Relaxed structures from a DFT study of these cases:
- C on O's site with added H near the interface of amorphous SiO2 on amorphous InGaZnO4 (model 2)
- C on O's site near the interface of amorphous SiO2 on amorphous InGaZnO4 (model 2)

They can include metastable forms and reference structures, such as a clean host or a free molecule. Learned potentials proposed many of the starting structures, and made any amorphous part.

A periodic cell (CGa20HIn20O149Si35Zn20, charge +2, net moment 1 μB), relaxed in HSE06:
246
Lattice="11 0 0 0 11 0 0 0 26.7144" pbc="T T T"
In 10.989 9.032 0.029
O 6.961 1.437 0.142
In 8.378 5.741 0.074
O 3.516 9.036 0.122
Zn 9.015 1.144 0.198
O 7.222 3.927 0.539
Zn 10.733 3.504 0.576
O 6.726 6.889 0.749
Zn 5.862 0.116 0.881
O 6.777 9.443 0.909
O 9.738 10.534 0.968
Ga 2.547 10.5 1.083
Zn 2.674 7.55 1.202
O 9.761 7.816 1.277
Zn 2.372 2.541 1.707
O 3.968 6.251 1.727
O 9.55 2.398 1.781
O 1.461 9.155 1.807
O 4.235 10.999 1.782
O 1.026 4.064 1.993
O 1.643 0.832 2.145
O 9.076 5.321 2.06
In 8.499 9.196 2.211
Zn 10.734 6.549 2.299
Zn 10.577 0.699 2.395
In 7.902 3.427 2.55
In 5.739 6.654 2.587
O 1.492 6.817 2.983
O 3.47 3.297 3.053
In 2.845 5.237 3.171
O 6.625 2.007 3.357
O 7.465 7.636 3.447
Ga 4.569 10.24 3.451
O 8.945 10.749 3.514
O 6.766 5.071 3.639
Ga 1.648 8.585 3.616
In 0.052 3.535 3.72
Ga 8.502 5.987 3.772
O 3.538 8.739 3.755
O 6.355 10.165 3.804
Zn 4.835 2.368 4.009
Zn 1.926 0.783 4.219
O 0.163 1.591 4.23
Ga 7.399 0.634 4.331
O 9.165 4.04 4.342
O 10.056 6.752 4.373
O 3.87 0.601 4.479
O 4.442 6.234 4.454
O 0.952 9.965 4.646
Zn 10.1 0.046 5.117
O 1.525 4.602 5.06
Zn 6.91 8.67 5.131
Ga 5.771 5.146 5.317
Ga 3.724 7.691 5.472
O 8.608 1.285 5.6
O 4.616 3.632 5.618
O 1.785 7.746 5.61
Ga 2.787 3.563 6.05
In 0.294 6.269 5.958
O 5.024 8.984 6.003
O 6.663 6.75 6.165
O 8.324 9.546 6.173
O 6.138 0.975 6.258
O 2.373 1.765 6.261
In 9.001 3.186 6.305
O 7.099 4.254 6.398
In 4.311 0.05 6.486
Ga 1.135 9.449 6.5
O 10.98 10.921 6.908
O 9.631 5.274 6.954
O 3.93 6.687 7.105
Zn 7.806 0.356 7.23
Zn 6.113 2.725 7.194
O 10.83 2.932 7.324
Ga 7.83 5.821 7.269
O 2.717 9.912 7.309
Ga 0.88 1.442 7.351
Zn 5.546 7.726 7.509
Ga 9.155 8.893 7.628
O 10.97 8.403 7.659
O 2.747 4.036 7.826
O 8.012 2.249 8.086
Ga 2.934 5.809 8.325
O 1.074 6.1 8.309
O 8.52 7.318 8.322
Zn 10.928 4.505 8.39
O 4.453 0.658 8.599
Zn 3.298 2.433 8.808
O 8.352 10.115 8.836
O 5.402 3.19 8.94
O 1.629 1.355 9.042
O 7.086 5.449 9.02
O 5.419 8.738 9.071
In 3.598 9.773 9.189
Ga 0.637 7.747 9.346
Ga 8.604 2.719 9.727
Ga 5.589 4.772 9.848
Ga 8.651 6.202 9.824
O 2.465 7.981 9.812
O 9.462 4.436 9.924
O 3.979 5.746 9.886
Zn 9.708 10.719 10.121
O 9.981 1.598 10.153
In 5.389 1.507 10.312
In 6.98 9.136 10.293
Ga 0.735 1.998 10.482
O 0.052 9.319 10.494
O 10.464 6.816 10.58
O 3.697 2.62 10.773
O 1.167 3.785 10.793
O 7.369 2.202 11.056
O 7.913 7.333 11.098
O 3.42 10.53 11.109
Ga 3.583 7.159 11.227
O 5.997 10.758 11.307
Zn 10.838 5.026 11.352
Ga 2.862 3.974 11.588
O 8.559 9.953 11.628
O 5.904 4.866 11.675
In 1.566 9.979 11.745
O 5.262 7.918 11.886
O 0.906 0.995 11.996
In 9.658 8.239 12.104
O 2.863 5.728 12.299
Zn 6.999 3.521 12.536
O 2.715 8.294 12.546
In 7.47 0.502 12.576
In 6.732 6.519 12.673
In 4.463 9.725 12.751
O 8.347 4.812 13.066
O 10.829 5.703 13.236
O 2.892 3.351 13.337
Zn 1.427 6.979 13.414
O 6.181 2.094 13.508
O 10.407 3.145 13.474
O 0.278 8.809 13.452
H 9.791 2.384 13.61
In 1.499 1.802 13.748
O 8.322 7.616 13.728
O 2.245 10.63 13.829
O 8.935 0.888 13.925
Si 9.749 4.648 13.902
O 5.738 10.703 14.121
In 3.559 5.036 14.272
O 5.391 6.136 14.359
Si 1.06 9.786 14.554
Si 5.686 1.211 14.779
O 0.058 10.942 15.059
Si 9.445 0.067 15.21
O 2.27 6.441 15.171
O 4.194 1.539 15.303
Si 8.277 8.089 15.289
O 8.806 9.6 15.352
O 1.71 2.484 15.602
O 4.158 8.175 15.554
O 8.537 3.406 15.699
C 9.362 4.513 15.719
Si 5.4 7.137 15.671
O 6.727 8.004 15.739
O 1.58 8.887 15.766
O 6.708 1.511 16.011
Si 2.669 7.748 16.085
Si 3.179 2.433 16.189
O 3.889 3.982 16.205
O 9.107 7.154 16.296
O 9.191 0.934 16.538
Si 8.093 2.103 16.612
O 5.16 6.153 16.92
Si 9.271 5.755 17.125
Si 4.636 4.742 17.497
O 3.098 1.959 17.698
O 2.737 7.551 17.656
O 5.843 3.842 18.004
O 7.991 5.278 18.002
O 8.047 2.593 18.133
O 10.449 6.05 18.187
O 0.713 0.785 18.428
Si 7.33 3.944 18.647
O 3.588 4.934 18.671
Si 1.966 1.774 18.833
Si 2.571 7.939 19.223
O 1.361 3.199 19.278
O 9.835 9.779 19.252
O 2.981 9.471 19.486
Si 10.826 0.042 19.584
O 1.066 7.55 19.61
Si 10.82 6.537 19.702
O 2.853 1.089 19.997
O 3.541 7.06 20.147
O 7.368 3.944 20.239
Si 3.75 5.474 20.208
O 9.904 1.133 20.362
O 9.673 7.43 20.427
O 0.149 5.185 20.539
Si 9.262 8.989 20.598
O 0.936 10.492 20.636
Si 2.532 10.61 20.556
Si 1.237 3.99 20.688
O 5.228 5.275 20.733
O 7.672 9.046 20.95
O 2.653 4.685 21.07
Si 6.441 4.509 21.442
Si 9.363 0.586 21.797
O 0.935 2.86 21.795
O 9.791 9.975 21.826
O 7.744 0.537 21.878
O 3.163 10.494 22.005
Si 7.216 10.013 22.203
O 5.819 3.284 22.275
O 7.259 5.552 22.315
O 5.626 9.883 22.285
O 10.008 1.496 22.956
Si 4.395 10.612 23.015
Si 0.421 2.256 23.191
O 4.871 1.103 23.388
O 9.569 4.998 23.412
O 8.817 7.422 23.383
Si 8.231 5.917 23.544
Si 5.279 2.633 23.625
O 7.811 9.738 23.695
O 1.365 1.225 24.03
O 3.922 3.354 24.192
O 0.418 3.475 24.232
O 0.915 5.996 24.275
Si 8.852 8.694 24.378
O 3.915 9.907 24.375
Si 10.741 4.897 24.49
O 6.431 2.829 24.759
O 3.191 7.345 24.78
O 10.284 9.212 24.832
O 7.526 5.669 24.943
Si 2.037 6.37 25.373
Si 3.994 8.637 25.351
O 5.566 8.272 25.458
Si 1.201 1.265 25.651
Si 3.445 3.528 25.716
O 8.153 8.212 25.79
O 2.744 4.967 25.914
O 10.213 4.913 26.044
O 10.784 1.82 26.197
O 2.365 2.368 26.26
O 1.534 10.809 26.259
Si 6.342 2.896 26.374
Si 6.732 8.222 26.537
O 1.297 7.145 26.586
O 4.738 3.177 26.679

A periodic cell (CGa20HIn20O149Si35Zn20, charge +2, net moment 1 μB), relaxed in HSE06:
246
Lattice="11 0 0 0 11 0 0 0 26.7144" pbc="T T T"
In 10.986 9.008 0.033
In 8.369 5.759 0.107
O 3.483 9.033 0.081
Zn 9.015 1.13 0.215
O 6.961 1.44 0.16
Zn 10.721 3.498 0.614
O 7.206 3.934 0.583
O 6.667 6.884 0.75
Zn 5.86 0.117 0.883
O 6.767 9.439 0.92
O 9.739 10.511 0.975
Ga 2.542 10.477 1.09
Zn 2.687 7.529 1.199
O 9.753 7.785 1.28
Zn 2.369 2.519 1.738
O 9.543 2.371 1.8
O 3.961 6.229 1.769
O 1.486 9.12 1.829
O 4.239 10.961 1.788
O 1.023 4.031 2.033
O 9.073 5.309 2.087
O 1.65 0.804 2.165
In 8.494 9.177 2.212
Zn 10.731 6.546 2.337
Zn 10.582 0.68 2.41
In 7.91 3.41 2.575
In 5.738 6.622 2.619
O 1.494 6.789 3.008
O 3.47 3.265 3.093
In 2.842 5.21 3.212
O 6.638 1.981 3.384
O 7.472 7.606 3.453
Ga 4.592 10.206 3.454
O 8.966 10.721 3.521
Ga 1.708 8.548 3.635
O 6.777 5.043 3.678
In 0.074 3.512 3.781
Ga 8.512 5.963 3.808
O 3.596 8.689 3.772
O 6.375 10.138 3.83
Zn 4.847 2.333 4.04
Zn 1.948 0.754 4.242
Ga 7.428 0.606 4.341
O 0.174 1.554 4.252
O 9.175 4.016 4.372
O 10.065 6.728 4.412
O 3.899 0.554 4.506
O 4.46 6.184 4.509
O 1 9.923 4.667
O 1.542 4.582 5.099
Zn 6.934 8.631 5.14
Zn 10.118 10.992 5.131
Ga 5.795 5.098 5.362
Ga 3.767 7.63 5.532
O 8.633 1.255 5.617
O 1.86 7.699 5.628
O 4.638 3.583 5.653
In 0.299 6.295 6.021
O 5.061 8.923 6.049
Ga 2.804 3.522 6.069
O 8.364 9.501 6.146
O 2.374 1.722 6.25
O 6.712 6.716 6.194
O 6.165 0.939 6.304
In 9.009 3.164 6.331
O 7.106 4.223 6.466
Ga 1.186 9.407 6.511
In 4.352 10.98 6.507
O -0.001 10.857 6.927
O 9.646 5.255 7
Zn 7.846 0.334 7.24
O 3.999 6.614 7.207
Ga 0.883 1.403 7.341
Zn 6.139 2.676 7.255
O 10.845 2.902 7.329
Ga 7.864 5.801 7.321
O 2.76 9.848 7.352
O 10.998 8.266 7.547
Zn 5.612 7.684 7.557
Ga 9.21 8.85 7.588
O 2.786 3.957 7.855
O 8.062 2.234 8.124
O 1.107 6.05 8.334
Zn 10.951 4.463 8.42
Ga 2.955 5.726 8.382
O 8.54 7.329 8.387
O 4.507 0.577 8.627
Zn 3.334 2.309 8.796
O 8.452 10.122 8.783
O 1.639 1.308 9.015
O 5.419 3.117 9.02
O 7.125 5.452 9.07
O 5.518 8.701 9.119
In 3.666 9.69 9.233
Ga 0.692 7.71 9.338
Ga 8.685 2.7 9.758
O 2.585 7.829 9.783
Ga 5.679 4.708 9.882
Ga 8.714 6.213 9.9
O 9.515 4.436 9.964
O 3.891 5.441 10.042
Zn 9.886 10.682 10.008
O 10.065 1.586 10.217
In 7.146 9.144 10.244
O 0.33 9.399 10.175
In 5.407 1.42 10.379
Ga 0.836 2.028 10.475
O 10.522 6.827 10.641
O 1.303 3.819 10.725
O 3.61 2.396 10.819
O 7.428 2.224 11.07
O 7.919 7.324 11.169
O 3.498 10.481 11.16
Ga 3.093 4.135 11.33
Ga 3.459 7.171 11.338
O 6.142 10.699 11.349
Zn 10.956 5.003 11.384
O 8.767 9.906 11.543
O 5.911 4.855 11.696
In 1.549 10.017 11.71
O 5.138 7.837 11.948
O 1.12 1.077 12.001
O 2.598 5.794 12.326
In 9.591 8.152 12.356
In 7.692 0.526 12.471
Zn 7.003 3.531 12.592
O 2.639 8.358 12.597
In 6.652 6.555 12.718
In 4.48 9.662 12.833
O 3.649 3.533 13.038
O 8.211 5.017 13.112
O 10.541 3.904 13.172
In 2.576 1.761 13.25
O 0.274 9.176 13.349
O 6.26 1.986 13.434
O 10.476 6.419 13.435
Zn 1.348 7.144 13.497
H 0.194 3.459 13.737
O 8.055 7.829 13.844
O 8.967 0.795 13.95
Si 9.616 5.084 13.931
O 2.413 10.71 13.884
In 3.544 5.16 14.22
O 5.62 10.668 14.237
O 5.377 6.253 14.457
Si 1.103 9.99 14.553
Si 5.697 1.208 14.744
O 1.865 2.86 14.9
O 4.163 1.683 15.145
O 0.125 0.04 15.235
O 2.229 6.473 15.184
Si 9.507 0.107 15.275
Si 8.171 8.211 15.428
O 8.866 9.642 15.53
O 8.545 3.464 15.622
O 4.098 8.237 15.63
C 9.299 4.607 15.709
O 1.539 8.912 15.661
Si 5.357 7.227 15.79
Si 3.055 2.616 15.936
O 6.659 1.604 15.994
O 6.654 8.125 15.986
Si 2.598 7.792 16.097
O 3.839 4.079 16.187
O 9.03 7.182 16.318
O 9.162 1.024 16.55
Si 8.069 2.183 16.566
O 5.077 6.224 17.017
Si 9.198 5.801 17.159
O 2.617 2.008 17.317
Si 4.572 4.779 17.509
O 2.577 7.58 17.668
O 5.783 3.869 17.988
O 7.906 5.349 18.032
O 8.023 2.69 18.084
O 10.384 6.068 18.22
O 0.499 0.793 18.381
Si 7.263 3.991 18.642
Si 1.768 1.784 18.663
O 3.518 4.88 18.69
O 1.243 3.189 19.247
Si 2.491 7.92 19.253
O 9.789 9.745 19.302
O 2.914 9.443 19.525
Si 10.72 0.056 19.604
O 2.825 1.078 19.663
Si 10.749 6.512 19.749
O 1.009 7.513 19.702
O 3.5 7.027 20.121
O 7.289 3.948 20.235
Si 3.675 5.438 20.222
O 9.782 1.121 20.394
O 9.608 7.404 20.482
Si 2.507 10.703 20.458
O 0.047 5.136 20.56
Si 9.215 8.966 20.648
O 0.912 10.622 20.626
Si 1.148 3.948 20.679
O 5.133 5.225 20.799
O 7.628 9.03 20.994
O 2.553 4.662 21.062
Si 6.377 4.469 21.468
Si 9.304 0.565 21.845
O 0.888 2.797 21.778
O 7.688 0.512 21.948
O 9.764 9.961 21.86
O 3.197 10.767 21.889
Si 7.158 9.986 22.246
O 5.796 3.211 22.288
O 5.566 9.86 22.293
O 7.2 5.498 22.357
O 9.971 1.472 22.993
Si 4.346 10.633 22.995
Si 0.392 2.225 23.199
O 9.534 4.974 23.436
O 8.764 7.388 23.396
O 4.904 1.051 23.527
Si 8.187 5.88 23.571
Si 5.282 2.603 23.671
O 7.761 9.698 23.731
O 1.34 1.203 24.045
O 3.917 3.327 24.214
O 0.402 3.459 24.221
O 0.89 5.972 24.295
O 3.764 9.82 24.254
Si 8.814 8.656 24.397
Si 10.714 4.872 24.506
O 6.437 2.856 24.789
O 3.199 7.278 24.794
O 10.251 9.167 24.843
O 7.502 5.645 24.982
Si 3.954 8.623 25.31
Si 2.022 6.333 25.388
O 5.545 8.339 25.441
Si 1.182 1.248 25.667
Si 3.434 3.498 25.738
O 8.123 8.175 25.813
O 2.716 4.927 25.938
O 10.192 4.888 26.063
O 10.773 1.818 26.212
O 2.361 2.332 26.278
O 1.5 10.788 26.279
Si 6.339 2.904 26.404
Si 6.691 8.221 26.543
O 1.296 7.126 26.598
O 4.728 3.16 26.703

A periodic cell (CGa20HIn20O149Si35Zn20, charge +1), relaxed in HSE06:
246
Lattice="11 0 0 0 11 0 0 0 26.7144" pbc="T T T"
O 6.957 1.421 0.132
In 8.363 5.718 0.075
O 3.516 9.04 0.118
In 10.995 9.032 0.052
Zn 9.015 1.139 0.2
O 7.221 3.913 0.545
Zn 10.719 3.502 0.608
O 6.718 6.879 0.746
Zn 5.874 0.109 0.902
O 6.798 9.439 0.914
O 9.747 10.538 0.974
Ga 2.55 10.509 1.092
Zn 2.684 7.551 1.216
O 9.777 7.829 1.313
Zn 2.356 2.56 1.724
O 3.988 6.256 1.736
O 9.521 2.382 1.756
O 1.473 9.161 1.815
O 4.242 10.996 1.788
O 1.006 4.063 2.019
O 1.649 0.843 2.145
O 9.075 5.324 2.064
In 8.511 9.212 2.24
Zn 10.742 6.543 2.322
Zn 10.572 0.726 2.411
In 7.916 3.424 2.575
In 5.758 6.653 2.605
O 3.491 3.317 3.032
O 1.516 6.823 2.963
In 2.873 5.255 3.205
O 6.629 2.01 3.373
O 7.489 7.633 3.459
Ga 4.585 10.245 3.461
O 8.954 10.775 3.526
Ga 1.669 8.583 3.63
O 6.785 5.071 3.656
O 3.562 8.741 3.749
In 0.103 3.584 3.807
Ga 8.524 5.979 3.798
O 6.375 10.169 3.793
Zn 4.836 2.383 4.018
Zn 1.94 0.796 4.231
O 0.179 1.614 4.227
Ga 7.395 0.646 4.377
O 9.178 4.037 4.354
O 10.094 6.715 4.403
O 3.886 0.606 4.488
O 4.473 6.247 4.46
O 0.967 9.981 4.638
Zn 10.118 0.062 5.127
O 1.562 4.635 5.084
Zn 6.921 8.672 5.135
Ga 5.787 5.147 5.341
Ga 3.747 7.701 5.483
O 8.638 1.3 5.618
O 4.624 3.642 5.614
O 1.818 7.761 5.584
O 5.051 8.992 6.004
Ga 2.807 3.594 6.094
In 0.289 6.332 6.07
O 8.346 9.544 6.148
O 6.176 0.966 6.241
O 6.689 6.744 6.181
O 2.394 1.788 6.255
In 9.025 3.202 6.338
O 7.102 4.246 6.417
In 4.334 0.059 6.503
Ga 1.153 9.458 6.491
O 0.01 10.928 6.913
O 9.62 5.266 7.006
O 3.963 6.68 7.097
Zn 6.152 2.707 7.221
Zn 7.848 0.363 7.251
O 10.878 2.948 7.317
Ga 7.828 5.808 7.315
O 2.737 9.906 7.302
Ga 0.914 1.447 7.359
Zn 5.57 7.726 7.519
O 10.962 8.339 7.556
Ga 9.155 8.873 7.608
O 2.796 4.075 7.858
O 8.043 2.252 8.098
O 1.068 6.097 8.248
Ga 2.952 5.878 8.367
O 8.5 7.333 8.361
Zn 10.971 4.48 8.458
O 4.488 0.639 8.599
Zn 3.347 2.461 8.827
O 8.381 10.117 8.807
O 1.686 1.369 9.034
O 5.438 3.155 8.964
O 7.12 5.419 9.059
O 5.456 8.723 9.086
In 3.616 9.745 9.193
Ga 0.657 7.755 9.333
O 2.548 7.837 9.65
Ga 8.635 2.697 9.752
Ga 5.626 4.732 9.89
O 4.018 5.694 9.908
Ga 8.694 6.196 9.857
O 9.485 4.415 9.956
O 10.026 1.562 10.1
Zn 9.78 10.66 10.088
In 7.041 9.106 10.293
O 0.253 9.399 10.271
In 5.405 1.477 10.352
Ga 0.764 2.014 10.452
O 10.489 6.815 10.576
O 1.21 3.822 10.679
O 3.729 2.612 10.795
O 7.412 2.209 11.081
O 7.899 7.273 11.146
O 3.424 10.517 11.089
Ga 3.572 7.148 11.194
O 6.053 10.729 11.289
Zn 10.82 4.935 11.45
Ga 2.882 3.988 11.561
O 8.66 9.864 11.586
O 5.901 4.827 11.723
In 1.53 10.073 11.758
O 5.194 7.924 11.924
O 0.917 1.094 12.028
O 2.838 5.739 12.273
In 9.604 8.086 12.28
O 2.609 8.273 12.41
In 7.524 0.458 12.539
Zn 7.064 3.523 12.603
In 6.646 6.534 12.707
In 4.354 9.729 12.81
O 10.585 3.689 13.144
O 8.237 4.957 13.22
O 2.8 3.418 13.335
O 10.551 6.216 13.289
O 6.179 2.054 13.445
Zn 1.377 7.079 13.364
O 0.245 8.98 13.389
In 1.06 2.236 13.689
O 8.083 7.789 13.79
O 2.36 10.523 13.805
O 8.923 0.775 13.908
Si 9.725 4.868 13.899
O 5.681 10.684 14.127
In 3.517 5.1 14.241
O 5.333 6.209 14.418
Si 1.087 9.863 14.529
Si 5.659 1.208 14.73
O 0.104 0.035 15.042
O 2.19 6.48 15.131
Si 9.477 0.068 15.217
O 4.173 1.599 15.245
Si 8.163 8.165 15.367
O 8.87 9.597 15.51
O 1.616 2.547 15.574
O 8.458 3.478 15.649
O 4.065 8.215 15.594
Si 5.327 7.201 15.737
C 9.579 4.405 15.756
O 1.477 8.907 15.762
O 6.631 8.098 15.899
O 6.695 1.509 15.954
H 10.492 3.854 16.018
Si 3.111 2.455 16.093
Si 2.565 7.77 16.075
O 3.812 4.018 16.173
O 8.985 7.104 16.246
O 9.22 1.008 16.496
Si 8.078 2.142 16.523
O 5.069 6.19 16.965
Si 9.252 5.745 17.086
Si 4.576 4.742 17.47
O 3.027 1.95 17.602
O 2.607 7.526 17.645
O 5.801 3.847 17.942
O 7.972 5.257 17.952
O 8.005 2.583 18.072
O 10.413 6.098 18.161
O 0.677 0.773 18.411
Si 7.289 3.928 18.582
O 3.555 4.881 18.68
Si 1.943 1.762 18.773
Si 2.523 7.916 19.214
O 1.338 3.178 19.256
O 9.831 9.764 19.263
O 2.937 9.448 19.472
Si 10.806 0.043 19.581
Si 10.776 6.522 19.693
O 1.04 7.517 19.673
O 2.859 1.075 19.917
O 3.537 7.045 20.098
O 7.307 3.941 20.18
Si 3.716 5.457 20.199
O 9.875 1.123 20.363
O 9.637 7.415 20.433
O 0.079 5.14 20.497
Si 2.525 10.618 20.523
Si 9.25 8.978 20.605
O 0.929 10.525 20.64
Si 1.195 3.971 20.662
O 5.175 5.256 20.778
O 7.662 9.043 20.962
O 2.588 4.704 21.057
Si 6.422 4.485 21.42
Si 9.356 0.575 21.805
O 0.917 2.84 21.777
O 9.787 9.965 21.832
O 7.739 0.527 21.904
O 3.18 10.528 21.964
Si 7.215 10.001 22.224
O 5.832 3.25 22.265
O 7.27 5.511 22.292
O 5.625 9.869 22.304
O 10.006 1.486 22.96
Si 4.386 10.607 23.01
Si 0.421 2.248 23.186
O 4.871 1.09 23.409
O 9.576 4.991 23.411
O 8.799 7.403 23.377
Si 8.225 5.891 23.533
Si 5.287 2.622 23.626
O 7.817 9.72 23.712
O 1.365 1.22 24.027
O 3.932 3.353 24.187
O 0.428 3.474 24.217
O 0.917 5.992 24.287
O 3.879 9.882 24.347
Si 8.855 8.666 24.387
Si 10.744 4.89 24.495
O 6.439 2.824 24.758
O 3.207 7.328 24.79
O 10.29 9.172 24.843
O 7.519 5.642 24.932
Si 2.043 6.364 25.385
Si 3.994 8.636 25.352
O 5.574 8.298 25.461
Si 1.202 1.266 25.652
Si 3.45 3.52 25.714
O 8.157 8.176 25.796
O 2.749 4.958 25.915
O 10.207 4.899 26.045
O 10.786 1.826 26.19
O 2.369 2.366 26.253
O 1.536 10.811 26.261
Si 6.345 2.884 26.375
Si 6.737 8.218 26.546
O 1.308 7.143 26.594
O 4.742 3.168 26.672

A periodic cell (CGa20HIn20O149Si35Zn20, net moment 1 μB), relaxed in HSE06:
246
Lattice="11 0 0 0 11 0 0 0 26.7144" pbc="T T T"
O 6.947 1.411 0.127
In 8.333 5.697 0.051
In 0.001 9.042 0.091
O 3.537 9.076 0.134
Zn 9.008 1.15 0.207
O 7.22 3.902 0.533
Zn 10.697 3.521 0.625
O 6.705 6.873 0.735
Zn 5.878 0.109 0.945
O 6.818 9.445 0.917
O 9.745 10.559 0.984
Ga 2.545 10.544 1.11
Zn 2.689 7.588 1.238
O 9.784 7.867 1.363
O 9.491 2.397 1.748
Zn 2.328 2.585 1.734
O 3.978 6.268 1.714
O 4.231 0.035 1.803
O 1.469 9.19 1.814
O 0.973 4.085 2.035
O 9.046 5.334 2.056
O 1.632 0.869 2.159
Zn 10.721 6.535 2.338
In 8.51 9.239 2.274
Zn 10.553 0.757 2.43
In 7.895 3.429 2.594
In 5.74 6.659 2.599
O 1.503 6.843 2.941
O 3.505 3.356 2.979
In 2.858 5.277 3.203
O 6.598 2.023 3.387
O 7.469 7.643 3.453
Ga 4.556 10.272 3.478
O 8.922 10.822 3.536
O 6.758 5.074 3.643
Ga 1.635 8.596 3.637
O 3.532 8.767 3.728
In 0.083 3.629 3.84
Ga 8.495 5.985 3.803
O 6.352 10.196 3.773
Zn 4.798 2.407 4.018
O 0.148 1.651 4.224
Zn 1.907 0.832 4.267
Ga 7.351 0.672 4.425
O 9.148 4.056 4.374
O 4.445 6.27 4.422
O 10.077 6.696 4.407
O 3.856 0.63 4.508
O 0.917 10.014 4.614
Zn 10.083 0.106 5.139
O 1.543 4.662 5.085
Zn 6.881 8.685 5.116
Ga 5.737 5.147 5.327
Ga 3.712 7.723 5.459
O 1.784 7.787 5.542
O 8.617 1.342 5.643
O 4.563 3.667 5.588
O 5.029 9.01 5.976
Ga 2.769 3.636 6.131
In 0.244 6.354 6.108
O 6.638 6.719 6.136
O 8.305 9.562 6.106
O 6.167 0.96 6.244
O 2.338 1.831 6.256
In 9.011 3.241 6.386
O 7.045 4.219 6.401
In 4.313 0.059 6.515
Ga 1.09 9.49 6.46
O 10.993 10.98 6.912
O 3.948 6.689 7.034
O 9.546 5.307 7.085
Zn 7.857 0.378 7.282
Zn 6.156 2.685 7.265
Ga 7.736 5.786 7.317
O 2.694 9.886 7.26
Ga 0.88 1.5 7.391
O 10.858 3.018 7.374
O 10.865 8.329 7.437
Zn 5.553 7.733 7.493
Ga 9.045 8.83 7.578
O 2.802 4.125 7.889
O 8.043 2.267 8.122
O 1.046 6.099 8.162
O 8.215 7.384 8.345
Ga 2.947 5.959 8.361
O 4.412 0.603 8.585
Zn 10.941 4.52 8.601
O 8.363 10.107 8.785
Zn 3.322 2.514 8.868
O 5.393 3.063 8.995
O 1.647 1.457 9.062
O 7.167 5.257 9.059
O 5.416 8.721 9.062
Ga 0.64 7.809 9.222
In 3.544 9.692 9.161
O 2.551 7.736 9.545
Ga 8.6 2.681 9.8
O 4.144 5.749 9.806
Ga 8.691 6.174 9.814
Ga 5.634 4.648 9.904
O 0.479 9.557 10.034
Zn 9.814 10.559 10.03
O 9.479 4.377 10.108
O 9.954 1.495 10.171
O 10.309 7.059 10.236
In 7.027 8.95 10.292
In 5.277 1.337 10.393
Ga 0.687 1.976 10.512
O 3.701 2.625 10.845
O 1.052 3.779 10.851
O 3.468 10.54 11.044
O 7.344 2.13 11.078
Ga 3.683 7.063 11.131
O 7.86 7.121 11.178
O 6.079 10.623 11.285
O 8.703 9.716 11.522
Ga 2.741 3.888 11.664
O 5.894 4.74 11.733
In 1.555 10.077 11.725
Zn 10.571 4.644 11.876
O 5.278 7.846 11.875
O 0.928 1.065 12.075
O 2.982 5.661 12.239
In 9.636 7.921 12.25
O 2.688 8.24 12.276
In 7.607 0.385 12.419
Zn 6.89 3.365 12.64
In 4.377 9.626 12.733
O 10.763 6.271 12.831
In 6.675 6.398 12.762
Zn 1.45 7.017 13.158
O 0.283 9.032 13.277
O 2.607 3.406 13.437
O 6.162 1.808 13.462
O 10.297 3.325 13.469
O 8.077 4.679 13.479
O 8.158 7.536 13.845
O 2.41 10.465 13.783
O 8.911 0.614 13.877
In 0.969 2.069 13.854
O 5.552 10.461 14.173
In 3.476 5.071 14.255
O 5.273 6.21 14.407
Si 9.196 4.022 14.487
Si 1.11 9.826 14.462
Si 5.592 0.972 14.736
O 0.14 0.034 14.982
O 2.167 6.472 15.088
O 4.148 1.531 15.23
Si 9.504 10.912 15.161
O 8.32 2.996 15.409
Si 8.152 8.053 15.378
O 9.013 9.405 15.389
H 0.192 5.106 15.577
O 4.006 8.215 15.621
O 1.633 2.463 15.701
Si 5.288 7.229 15.701
O 1.413 8.88 15.727
C 10.128 4.978 15.754
O 6.577 8.156 15.777
O 6.586 1.133 16.018
Si 3.154 2.412 16.123
O 3.877 3.98 16.149
Si 2.504 7.748 16.052
O 9.162 0.735 16.497
Si 7.979 1.827 16.466
O 8.759 7.143 16.543
O 5.091 6.215 16.946
Si 9.434 5.836 17.205
Si 4.671 4.732 17.414
O 2.505 7.518 17.636
O 3.148 1.97 17.662
O 5.954 3.895 17.818
O 7.961 2.38 17.981
O 8.301 5.013 18.016
O 10.518 6.322 18.301
O 0.749 0.823 18.438
Si 7.409 3.782 18.528
O 3.677 4.816 18.654
Si 2.028 1.8 18.803
Si 2.605 7.934 19.197
O 1.426 3.216 19.293
O 9.892 9.802 19.314
O 3.011 9.476 19.433
Si 10.872 0.086 19.598
Si 10.898 6.611 19.841
O 1.201 7.553 19.872
O 2.92 1.096 19.961
O 3.717 7.062 19.956
O 7.326 3.769 20.134
Si 3.844 5.473 20.133
O 9.943 1.173 20.382
Si 2.588 10.618 20.512
O 0.167 5.18 20.569
O 9.773 7.494 20.606
O 0.993 10.538 20.641
Si 1.305 4.028 20.69
O 5.3 5.266 20.719
Si 9.338 9.046 20.681
O 2.701 4.785 21.03
O 7.746 9.101 21.014
Si 6.499 4.424 21.363
Si 9.415 0.652 21.831
O 1.048 2.905 21.82
O 9.861 10.053 21.893
O 7.798 0.583 21.955
O 3.239 10.468 21.951
O 7.395 5.431 22.214
O 5.833 3.263 22.258
O 5.695 9.906 22.348
Si 7.283 10.051 22.273
O 10.057 1.6 22.959
Si 4.419 10.615 23.016
Si 0.493 2.313 23.206
O 4.848 1.119 23.386
O 9.642 5.009 23.414
O 8.781 7.404 23.376
Si 8.263 5.867 23.502
Si 5.282 2.643 23.619
O 7.88 9.75 23.757
O 1.392 1.245 24.043
O 3.935 3.379 24.189
O 0.505 3.522 24.258
O 0.944 6.039 24.302
Si 8.879 8.645 24.409
O 3.905 9.911 24.361
Si 10.788 4.926 24.519
O 6.437 2.814 24.75
O 3.234 7.359 24.807
O 7.527 5.6 24.883
O 10.321 9.121 24.869
Si 2.07 6.399 25.404
Si 4.016 8.668 25.372
O 5.596 8.33 25.465
Si 1.206 1.293 25.667
Si 3.454 3.542 25.719
O 8.172 8.138 25.807
O 2.768 4.985 25.922
O 10.216 4.931 26.055
O 10.783 1.849 26.189
O 2.366 2.397 26.264
O 1.543 10.839 26.271
Si 6.342 2.873 26.369
O 1.326 7.17 26.607
Si 6.751 8.223 26.557
O 4.746 3.173 26.666
